Relaxed structures: Fd-3m Si(110) on Ia-3 Y2O3(110)

4 cells of Si(110) on 1 of Y2O3(110), with [1-11] along [1-1-1]; the film is strained by −2.5% and −2.5% in the plane and +1.7% along its normal. The learned potential PET-MAD placed the film on the substrate, for up to three pairs of terminations. DFT then relaxed up to 6 Å on each side of the interface, with the rest of the substrate held and the rest of the film rigid, and the same atoms of each slab alone.

The interface (H8O60Si96Y40), relaxed in r2SCAN+rVV10:
204
Lattice="9.167 0 0 -3.0557 8.6428 0 0 0 56" pbc="T T F"
O 5.155 0.825 7.146
Y 1.737 5.123 7.193
O 3.927 5.138 7.233
O 5.423 8.007 7.159
Y 4.38 2.929 7.394
O -0.431 5.522 7.355
Y -1.753 7.263 7.407
O 2.05 3.072 7.479
O 6.492 3.27 7.541
Y 7.308 1.183 7.567
Y 4.395 6.605 8.771
O -0.757 8.548 8.771
O 2.039 6.404 8.902
Y -1.496 4.283 9.022
O -0.489 2.272 9.056
Y 1.501 8.625 9.089
O 6.604 6.33 9.178
O 6.793 0.095 9.425
Y 1.686 2.013 9.374
O 4.019 2.173 9.417
O 6.594 3.25 10.836
O 4.067 5.609 10.815
Y -1.328 7.403 10.788
O -0.473 5.261 10.919
Y 7.82 1.367 10.999
Y 1.728 5.679 11.018
O 2.052 3.471 11.085
O 0.85 0.788 11.174
Y 4.398 3.394 11.239
O 0.835 7.836 11.161
O 3.917 8.638 12.549
Y 7.441 4.462 12.624
O -2.329 6.713 12.63
O 3.783 1.839 12.786
Y 1.528 2.161 12.868
O -0.727 2.482 12.949
Y 4.583 6.482 12.868
O 2.329 6.251 13.106
Y 1.726 8.502 13.111
O 5.25 4.326 13.187
Y 7.838 0.94 14.496
O 2.194 3.515 14.575
O -0.862 5.123 14.584
O 0.994 0.853 14.656
Y 4.385 2.96 14.739
Y -1.726 7.282 14.739
O 0.473 7.704 14.821
O 5.638 1.08 14.903
O 5.117 7.377 14.894
Y 1.329 5.542 14.982
O 5.385 4.231 16.291
O 8.173 2.119 16.372
Y 1.329 2.301 16.367
O 2.583 6.624 16.529
Y 4.583 0 16.61
Y -1.528 4.321 16.61
O 3.529 2.018 16.692
O -2.061 6.524 16.848
O 0.727 4.412 16.929
Y 4.782 6.342 16.853
Y 4.782 3.101 18.238
O 0.994 1.265 18.326
O 0.473 7.563 18.317
O 5.638 0.939 18.399
Y 7.838 1.361 18.481
Y 1.726 5.683 18.481
O 6.973 3.52 18.637
O 3.917 5.128 18.645
O 5.117 7.789 18.564
Y -1.726 7.703 18.725
O 0.848 4.29 20.027
Y 4.385 0.137 20.125
O 3.803 2.396 20.156
O 6.836 6.168 20.28
Y 4.593 6.475 20.348
Y 1.526 2.142 20.375
O 2.35 6.81 20.391
O 8.404 1.892 20.585
Y -1.34 4.181 20.586
O -0.87 8.625 20.647
Y 1.752 5.258 21.951
O 4.097 5.152 22.114
O 5.195 0.833 22.155
Y -1.711 7.315 22.247
O 5.25 7.787 22.17
Y 4.391 2.963 22.285
O 6.599 3.412 22.34
O 2.136 3.054 22.388
O -0.47 5.447 22.363
Y 7.42 1.192 22.455
O 2.318 0.098 23.539
O 2.189 6.685 23.461
O -0.383 2.309 23.627
Y 4.299 6.562 23.848
Y -1.302 4.224 24.01
Y 1.374 8.529 24.065
Y 1.616 2.011 24.254
O 6.643 6.273 24.478
O 6.728 0.024 24.619
O 3.935 2.116 24.588
Si -1.963 6.923 25.927
Si 7.173 0.616 26.131
Si 4.28 2.761 26.132
Si 1.087 4.531 26.053
Si 3.41 4.88 26.112
Si 6.558 2.826 26.219
Si 0.292 6.681 26.273
Si 0.245 0.334 26.424
Si 3.423 1.521 27.995
Si 0.382 3.7 28.137
Si 4.136 5.843 28.094
Si 6.463 5.902 28.071
Si 1.034 7.937 28.097
Si 3.373 8.027 28.054
Si 1.112 1.495 28.214
Si 7.248 3.72 28.213
Si 7.183 0.441 30.036
Si 4.143 2.577 30.017
Si -1.954 6.927 30.047
Si 0.329 0.448 30.135
Si 6.451 2.635 30.109
Si 1.132 4.759 30.076
Si 3.444 4.791 30.078
Si 0.359 6.936 30.104
Si 1.109 1.528 32.03
Si 3.419 1.557 32.03
Si 0.363 3.718 32.03
Si 7.221 3.689 32.03
Si 4.165 5.85 32.03
Si 6.475 5.878 32.03
Si 1.109 8.011 32.03
Si 3.419 8.039 32.03
Si 7.221 0.448 33.983
Si 0.363 0.477 33.983
Si 4.165 2.609 33.983
Si 6.475 2.637 33.983
Si 1.109 4.77 33.983
Si 3.419 4.798 33.983
Si -1.946 6.93 33.983
Si 0.364 6.959 33.983
Si 1.109 1.528 35.935
Si 3.419 1.557 35.936
Si 0.363 3.718 35.936
Si 7.221 3.689 35.935
Si 4.165 5.85 35.935
Si 6.475 5.878 35.936
Si 1.109 8.011 35.935
Si 3.419 8.039 35.936
Si 7.221 0.448 37.888
Si 0.363 0.477 37.888
Si 4.165 2.609 37.888
Si 6.475 2.637 37.888
Si 1.109 4.77 37.888
Si 3.419 4.798 37.888
Si -1.946 6.93 37.888
Si 0.364 6.959 37.888
Si 1.109 1.528 39.84
Si 3.419 1.557 39.841
Si 0.363 3.718 39.841
Si 7.221 3.689 39.84
Si 4.165 5.85 39.84
Si 6.475 5.878 39.841
Si 1.109 8.011 39.84
Si 3.419 8.039 39.841
Si 7.221 0.448 41.793
Si 0.363 0.477 41.793
Si 4.165 2.609 41.793
Si 6.475 2.637 41.793
Si 1.109 4.77 41.793
Si 3.419 4.798 41.793
Si -1.946 6.93 41.793
Si 0.364 6.959 41.793
Si 1.112 1.532 43.738
Si 3.419 1.556 43.738
Si 0.364 3.717 43.738
Si 7.223 3.693 43.738
Si 4.168 5.854 43.738
Si 6.475 5.877 43.738
Si 1.112 8.014 43.738
Si 3.419 8.038 43.738
Si 7.221 0.447 45.684
Si 0.368 0.48 45.685
Si 4.165 2.608 45.684
Si 6.48 2.64 45.685
Si 1.11 4.769 45.684
Si 3.424 4.801 45.685
Si -1.946 6.93 45.684
Si 0.368 6.962 45.685
Si 1.111 1.535 47.632
Si 3.418 1.558 47.631
Si 0.362 3.718 47.631
Si 7.222 3.696 47.632
Si 4.166 5.857 47.632
Si 6.474 5.879 47.631
Si 1.111 8.018 47.632
Si 3.418 8.04 47.631
H 7 0.142 48.814
H 0.581 0.791 48.813
H 3.944 2.303 48.814
H 6.692 2.951 48.813
H 0.888 4.464 48.814
H 3.636 5.112 48.813
H -2.167 6.624 48.814
H 0.581 7.273 48.813

The strained slab of Fd-3m Si(110) alone (H8Si96), relaxed in r2SCAN+rVV10:
104
Lattice="9.167 0 0 -3.0557 8.6428 0 0 0 36" pbc="T T F"
Si 0.455 0.62 6.534
Si 6.566 2.781 6.534
Si 3.511 4.941 6.534
Si 0.455 7.102 6.534
Si 7.425 0.755 7.274
Si 4.37 2.916 7.274
Si 1.314 5.076 7.274
Si -1.742 7.237 7.274
Si 1.047 1.449 8.705
Si 7.158 3.609 8.705
Si 4.103 5.77 8.705
Si 1.047 7.931 8.705
Si 3.364 1.485 8.789
Si 0.308 3.645 8.789
Si 6.419 5.806 8.789
Si 3.364 7.967 8.789
Si 0.325 0.427 10.704
Si 7.176 0.393 10.747
Si 4.12 2.554 10.747
Si 6.436 2.588 10.704
Si 1.064 4.715 10.747
Si 3.38 4.749 10.704
Si -1.991 6.875 10.747
Si 0.325 6.91 10.704
Si 1.057 1.459 12.683
Si 3.367 1.487 12.684
Si 0.311 3.648 12.684
Si 7.168 3.619 12.683
Si 4.113 5.78 12.683
Si 6.423 5.809 12.684
Si 1.057 7.941 12.683
Si 3.367 7.969 12.684
Si 0.311 0.407 14.636
Si 7.168 0.378 14.636
Si 4.113 2.539 14.636
Si 6.423 2.568 14.636
Si 1.057 4.7 14.636
Si 3.367 4.728 14.636
Si -1.999 6.86 14.636
Si 0.311 6.889 14.636
Si 1.057 1.459 16.588
Si 3.367 1.487 16.589
Si 0.311 3.648 16.589
Si 7.168 3.619 16.588
Si 4.113 5.78 16.588
Si 6.423 5.809 16.589
Si 1.057 7.941 16.588
Si 3.367 7.969 16.589
Si 0.311 0.407 18.541
Si 7.168 0.378 18.541
Si 4.113 2.539 18.541
Si 6.423 2.568 18.541
Si 1.057 4.7 18.541
Si 3.367 4.728 18.541
Si -1.999 6.86 18.541
Si 0.311 6.889 18.541
Si 1.057 1.459 20.494
Si 3.367 1.487 20.494
Si 0.311 3.648 20.494
Si 7.168 3.619 20.494
Si 4.113 5.78 20.494
Si 6.423 5.809 20.494
Si 1.057 7.941 20.494
Si 3.367 7.969 20.494
Si 0.311 0.407 22.446
Si 7.168 0.378 22.446
Si 4.113 2.539 22.446
Si 6.423 2.568 22.446
Si 1.057 4.7 22.446
Si 3.367 4.728 22.446
Si -1.999 6.86 22.446
Si 0.311 6.889 22.446
Si 1.06 1.463 24.391
Si 3.367 1.486 24.391
Si 0.311 3.647 24.391
Si 7.171 3.623 24.391
Si 4.116 5.784 24.391
Si 6.423 5.808 24.391
Si 1.06 7.945 24.391
Si 3.367 7.968 24.391
Si 0.316 0.41 26.338
Si 7.169 0.378 26.337
Si 4.113 2.538 26.337
Si 6.428 2.571 26.338
Si 1.057 4.699 26.337
Si 3.372 4.731 26.338
Si -1.998 6.86 26.337
Si 0.316 6.892 26.338
Si 1.058 1.466 28.285
Si 3.366 1.488 28.284
Si 0.31 3.649 28.284
Si 7.17 3.626 28.285
Si 4.114 5.787 28.285
Si 6.421 5.809 28.284
Si 1.058 7.948 28.285
Si 3.366 7.97 28.284
H 6.947 0.072 29.467
H 0.528 0.721 29.466
H 3.892 2.233 29.467
H 6.64 2.882 29.466
H 0.836 4.394 29.467
H 3.584 5.042 29.466
H -2.22 6.555 29.467
H 0.528 7.203 29.466

The interface (H8O60Si96Y40), relaxed in r2SCAN+rVV10:
204
Lattice="9.167 0 0 -3.0557 8.6428 0 0 0 56" pbc="T T F"
O 3.828 2.338 7.213
O 0.858 4.26 7.15
Y 4.315 0.217 7.339
O 6.652 5.924 7.369
O 2.449 6.985 7.411
Y 1.542 2.227 7.518
Y 4.61 6.529 7.545
O -0.659 1.963 7.721
Y -1.24 4.171 7.692
O 2.268 0.02 7.757
Y 1.724 5.346 8.859
O 4.039 5.229 9.136
O 5.252 7.834 9.094
O 5.252 0.819 9.159
Y 4.409 2.998 9.249
Y -1.715 7.266 9.169
O 2.087 3.108 9.436
O 6.603 3.384 9.391
O -0.465 5.402 9.393
Y 7.477 1.26 9.497
O -0.732 8.544 10.806
O 2.057 6.441 10.881
Y 4.379 6.633 10.927
O -0.462 2.312 11.073
Y -1.515 4.332 11.145
Y 4.58 0.002 11.159
O 6.586 6.342 11.207
Y 1.736 2.026 11.376
O 4.054 2.213 11.377
O 6.852 0.077 11.469
O 6.584 3.242 12.845
Y -1.329 7.422 12.766
O -0.473 5.26 12.927
O 4.05 5.587 12.854
Y 7.838 1.361 13.009
Y 1.726 5.683 13.009
O 2.061 3.468 13.092
O 0.862 0.806 13.173
O 0.861 7.841 13.165
Y 4.385 3.381 13.252
Y 7.441 4.462 14.637
O -2.329 6.713 14.643
O 3.917 8.638 14.561
O 3.783 1.839 14.799
Y 1.528 2.161 14.88
Y 4.583 6.482 14.88
O -0.727 2.482 14.962
O 2.329 6.251 15.118
Y 1.726 8.502 15.124
O 5.25 4.326 15.2
Y 7.838 0.94 16.508
O 2.194 3.515 16.588
O -0.862 5.123 16.596
O 0.994 0.853 16.669
Y 4.385 2.96 16.752
Y -1.726 7.282 16.752
O 0.473 7.704 16.834
O 5.638 1.08 16.915
O 5.117 7.377 16.907
Y 1.329 5.542 16.995
O 5.385 4.231 18.303
O 8.173 2.119 18.385
Y 1.329 2.301 18.38
O 2.583 6.624 18.541
Y 4.583 0 18.623
Y -1.528 4.321 18.623
O 3.529 2.018 18.704
O 0.727 4.412 18.942
Y 4.782 6.342 18.866
O -2.061 6.524 18.861
O 1.004 1.263 20.348
Y 4.774 3.094 20.312
O 5.618 0.934 20.444
O 0.459 7.582 20.358
Y 7.822 1.341 20.462
Y 1.705 5.68 20.487
O 7.015 3.524 20.612
O 3.891 5.146 20.618
O 5.113 7.781 20.557
Y -1.753 7.703 20.725
Y 4.313 0.153 22.146
O 3.658 2.294 22.098
O 0.787 4.306 22.092
O 6.794 6.173 22.328
Y 4.511 6.447 22.348
Y 1.486 2.128 22.399
O 2.29 6.885 22.428
O 8.501 1.695 22.58
Y -1.435 4.139 22.59
O -0.927 8.574 22.713
O 6.271 2.86 23.371
O 3.766 4.912 23.533
Y 1.715 5.295 23.935
Y 7.265 1.13 24.239
Y -1.79 7.271 24.22
Y 4.352 3.034 24.253
O 5.043 0.791 24.484
O 5.175 7.666 24.503
O 2.024 3.102 24.556
O -0.607 5.41 24.61
Si 4.693 0.317 26.109
Si 5.68 4.839 26.12
Si 4.778 6.977 26.102
Si 2.403 0.386 26.204
Si -0.594 2.616 26.243
Si 1.683 2.567 26.152
Si -1.166 4.833 26.17
Si 2.476 6.843 26.22
Si 5.564 1.592 27.975
Si 2.585 3.746 28.024
Si 5.591 8.075 28.046
Si 4.914 3.824 28.086
Si -0.454 5.934 28.11
Si 7.868 1.602 28.188
Si 1.845 5.923 28.224
Si -1.27 8.094 28.208
Si 4.867 0.567 30.013
Si 1.833 2.709 30.023
Si -1.246 4.861 30.049
Si 4.877 7.023 30.039
Si 2.561 0.525 30.103
Si -0.489 2.681 30.085
Si 5.609 4.828 30.072
Si 2.578 7.026 30.111
Si 5.612 1.593 32.013
Si 7.922 1.621 32.014
Si 2.557 3.753 32.013
Si 4.866 3.782 32.014
Si -0.499 5.914 32.013
Si 1.811 5.943 32.014
Si -1.245 8.103 32.014
Si 5.612 8.075 32.013
Si 2.557 0.512 33.966
Si 4.866 0.541 33.966
Si -0.499 2.673 33.966
Si 1.811 2.702 33.966
Si 5.612 4.834 33.966
Si -1.245 4.862 33.966
Si 2.557 6.994 33.966
Si 4.867 7.023 33.966
Si 5.612 1.593 35.919
Si 7.922 1.621 35.919
Si 2.557 3.753 35.919
Si 4.866 3.782 35.919
Si -0.499 5.914 35.919
Si 1.811 5.943 35.919
Si -1.245 8.103 35.919
Si 5.612 8.075 35.919
Si 2.557 0.512 37.871
Si 4.866 0.541 37.871
Si -0.499 2.673 37.871
Si 1.811 2.702 37.871
Si 5.612 4.834 37.871
Si -1.245 4.862 37.871
Si 2.557 6.994 37.871
Si 4.867 7.023 37.871
Si 5.612 1.593 39.824
Si 7.922 1.621 39.824
Si 2.557 3.753 39.824
Si 4.866 3.782 39.824
Si -0.499 5.914 39.824
Si 1.811 5.943 39.824
Si -1.245 8.103 39.824
Si 5.612 8.075 39.824
Si 2.557 0.512 41.776
Si 4.866 0.541 41.777
Si -0.499 2.673 41.776
Si 1.811 2.702 41.777
Si 5.612 4.834 41.776
Si -1.245 4.862 41.777
Si 2.557 6.994 41.776
Si 4.867 7.023 41.777
Si 5.615 1.597 43.721
Si 7.922 1.62 43.721
Si 2.559 3.757 43.721
Si 4.867 3.781 43.721
Si -0.496 5.918 43.721
Si 1.811 5.941 43.721
Si -1.245 8.102 43.721
Si 5.615 8.079 43.721
Si 2.557 0.512 45.667
Si 4.872 0.544 45.668
Si -0.499 2.672 45.667
Si 1.816 2.705 45.668
Si 5.613 4.833 45.667
Si -1.24 4.865 45.668
Si 2.557 6.994 45.667
Si 4.872 7.026 45.668
Si 5.614 1.6 47.615
Si 7.921 1.622 47.614
Si 2.558 3.76 47.615
Si 4.865 3.782 47.614
Si -0.498 5.921 47.615
Si 1.81 5.943 47.614
Si -1.246 8.104 47.614
Si 5.614 8.082 47.615
H 2.336 0.206 48.797
H 5.084 0.855 48.796
H -0.72 2.367 48.797
H 2.028 3.016 48.796
H 5.391 4.528 48.797
H -1.028 5.176 48.796
H 2.336 6.688 48.797
H 5.084 7.337 48.796
